Relaxed structures from a DFT study of the Σ33 (441)[1-10] symmetric tilt grain boundary in CsCl-type RuAl

They can include metastable forms and reference structures, such as a clean host or a free molecule. Learned potentials proposed many of the starting structures, and made any amorphous part.

The cleaved cell (98 Al and 98 Ru atoms, net moment 1.7 μB), relaxed in r2SCAN with forces of up to 0.23 eV/Å left:
196
Lattice="8.4373 0 0 2.1093 12.1171 0 0 0 39.0699" pbc="T T F"
Al 8.479 5.934 6.949
Al 4.263 5.926 6.951
Ru 2.153 7.349 7.1
Ru 6.368 7.406 7.16
Al 4.236 8.829 7.382
Al 8.504 8.83 7.381
Ru 2.154 10.293 7.593
Ru 6.366 10.263 7.606
Al 4.269 11.734 7.876
Al 8.471 11.722 7.875
Ru 4.274 1.118 8.125
Ru 8.465 1.105 8.116
Al 2.144 2.478 8.377
Al 6.374 2.562 8.355
Ru 6.372 5.373 8.547
Ru 4.272 3.984 8.63
Ru 8.464 3.988 8.626
Al 2.15 5.49 8.846
Ru 4.242 6.966 9.201
Ru 8.497 6.972 9.2
Al 2.152 8.456 9.396
Al 6.367 8.451 9.431
Ru 4.257 9.886 9.684
Ru 8.48 9.886 9.687
Al 2.146 11.36 9.91
Al 6.369 11.358 9.915
Ru 2.151 0.684 10.193
Ru 6.362 0.704 10.183
Al 4.251 2.144 10.466
Al 8.484 2.137 10.454
Ru 2.149 3.645 10.662
Ru 6.371 3.618 10.704
Al 4.254 5.087 10.955
Al 8.484 5.092 10.951
Ru 6.368 6.511 11.084
Ru 2.151 6.581 11.196
Al 4.273 8.054 11.5
Al 8.465 8.052 11.498
Ru 2.15 9.512 11.738
Ru 6.37 9.51 11.745
Al 4.258 10.964 11.998
Al 8.479 10.976 11.99
Ru 4.255 0.31 12.25
Ru 8.482 0.312 12.251
Al 2.151 1.796 12.492
Al 6.368 1.773 12.506
Ru 4.268 3.265 12.764
Ru 8.47 3.261 12.751
Al 2.151 4.739 13.019
Al 6.369 4.746 13.011
Ru 4.268 6.224 13.285
Ru 8.472 6.225 13.281
Al 2.153 7.697 13.57
Al 6.369 7.692 13.552
Ru 4.263 9.143 13.843
Ru 8.478 9.148 13.831
Al 2.153 10.59 14.087
Al 6.37 10.593 14.091
Ru 4.26 12.051 14.318
Ru 8.481 12.051 14.319
Al 4.262 1.386 14.562
Al 8.48 1.391 14.56
Ru 2.157 2.881 14.812
Ru 6.367 2.882 14.818
Al 4.263 4.389 15.079
Al 8.481 4.372 15.05
Ru 2.153 5.868 15.342
Ru 6.372 5.874 15.343
Al 4.262 7.357 15.672
Al 8.483 7.372 15.653
Ru 2.158 8.804 15.975
Ru 6.368 8.802 15.97
Al 4.262 10.233 16.222
Al 8.482 10.25 16.187
Ru 2.154 11.661 16.438
Ru 6.371 11.659 16.439
Al 2.152 0.968 16.608
Al 6.372 0.969 16.614
Ru 4.262 2.498 16.834
Ru 8.481 2.501 16.826
Al 2.159 4.034 17.099
Al 6.365 4.035 17.097
Ru 8.48 5.499 17.344
Ru 4.264 5.512 17.405
Al 2.153 7.019 17.724
Al 6.373 7.022 17.727
Ru 4.263 8.444 18.141
Ru 8.482 8.505 18.085
Al 2.164 9.856 18.48
Al 6.362 9.856 18.484
Ru 4.263 11.292 18.617
Ru 8.482 11.281 18.622
Al 4.266 0.613 18.709
Al 8.479 0.617 18.709
Ru 2.154 2.135 18.787
Ru 6.374 2.142 18.789
Al 8.483 3.663 19.046
Al 4.264 3.665 19.063
Ru 2.129 5.204 19.457
Ru 6.397 5.206 19.454
Al 8.483 6.607 19.522
Al 4.261 6.545 19.695
Ru 2.078 7.865 20.65
Ru 6.443 7.862 20.636
Al 4.263 9.554 20.716
Al 6.376 0.449 20.829
Ru 4.261 1.899 20.838
Ru 8.485 1.91 20.839
Al 2.161 3.283 20.847
Al 6.367 3.289 20.845
Al 8.479 9.6 20.818
Ru 2.162 11.033 20.833
Ru 6.363 11.036 20.838
Al 2.152 0.431 20.854
Al 8.481 6.622 22.025
Ru 2.284 5.377 22.129
Ru 6.241 5.385 22.126
Ru 4.263 7.095 22.126
Al 4.265 3.69 22.592
Al 8.484 3.726 22.572
Ru 2.149 2.159 22.893
Ru 6.381 2.188 22.895
Al 8.499 0.637 22.964
Al 4.248 0.652 22.975
Ru 4.264 11.215 23.109
Ru 8.48 11.351 23.054
Al 2.087 9.92 23.173
Al 6.437 9.923 23.183
Ru 8.482 8.507 23.538
Ru 4.258 8.662 23.783
Al 2.112 7.041 23.999
Al 6.415 7.043 24
Ru 8.483 5.548 24.237
Ru 4.263 5.591 24.233
Al 2.16 4.106 24.55
Al 6.366 4.112 24.55
Ru 4.262 2.58 24.842
Ru 8.483 2.571 24.819
Al 2.152 1.032 25.088
Al 6.371 1.034 25.074
Ru 2.145 11.721 25.241
Ru 6.378 11.731 25.244
Al 8.478 10.289 25.476
Ru 2.186 8.85 25.686
Ru 6.338 8.851 25.687
Al 4.264 10.405 25.666
Al 8.481 7.393 26.029
Al 4.263 7.348 26.146
Ru 2.151 5.91 26.337
Ru 6.374 5.91 26.335
Al 8.482 4.444 26.595
Al 4.262 4.453 26.628
Ru 2.154 2.947 26.864
Ru 6.371 2.949 26.858
Al 4.271 1.454 27.109
Al 8.473 1.454 27.097
Ru 2.152 0.042 27.414
Ru 6.372 0.001 27.36
Al 2.149 10.658 27.578
Al 6.375 10.66 27.579
Ru 8.48 9.194 27.835
Ru 4.262 9.194 27.896
Al 2.151 7.732 28.129
Al 6.372 7.731 28.128
Ru 8.48 6.275 28.411
Ru 4.26 6.269 28.459
Al 2.149 4.789 28.663
Al 6.371 4.791 28.658
Ru 4.264 3.309 28.908
Ru 8.475 3.307 28.893
Al 6.368 1.841 29.187
Al 2.15 1.868 29.213
Ru 4.259 0.387 29.412
Ru 8.478 0.387 29.407
Al 4.26 11.039 29.711
Al 8.478 11.038 29.681
Ru 2.148 9.583 29.881
Ru 6.373 9.581 29.882
Al 4.259 8.12 30.237
Al 8.479 8.127 30.192
Ru 2.144 6.616 30.54
Ru 6.377 6.614 30.538
Al 4.262 5.113 30.73
Al 8.479 5.116 30.691
Ru 2.151 3.693 30.994
Ru 6.372 3.682 30.981
Al 4.262 2.208 31.219
Al 8.482 2.208 31.209
Ru 2.152 0.758 31.52
Ru 6.372 0.755 31.511
Al 2.153 11.421 31.701
Al 6.372 11.421 31.704
Ru 4.263 9.965 32.015
Ru 8.481 9.965 31.996
Al 2.152 8.582 32.12
Al 6.373 8.581 32.121
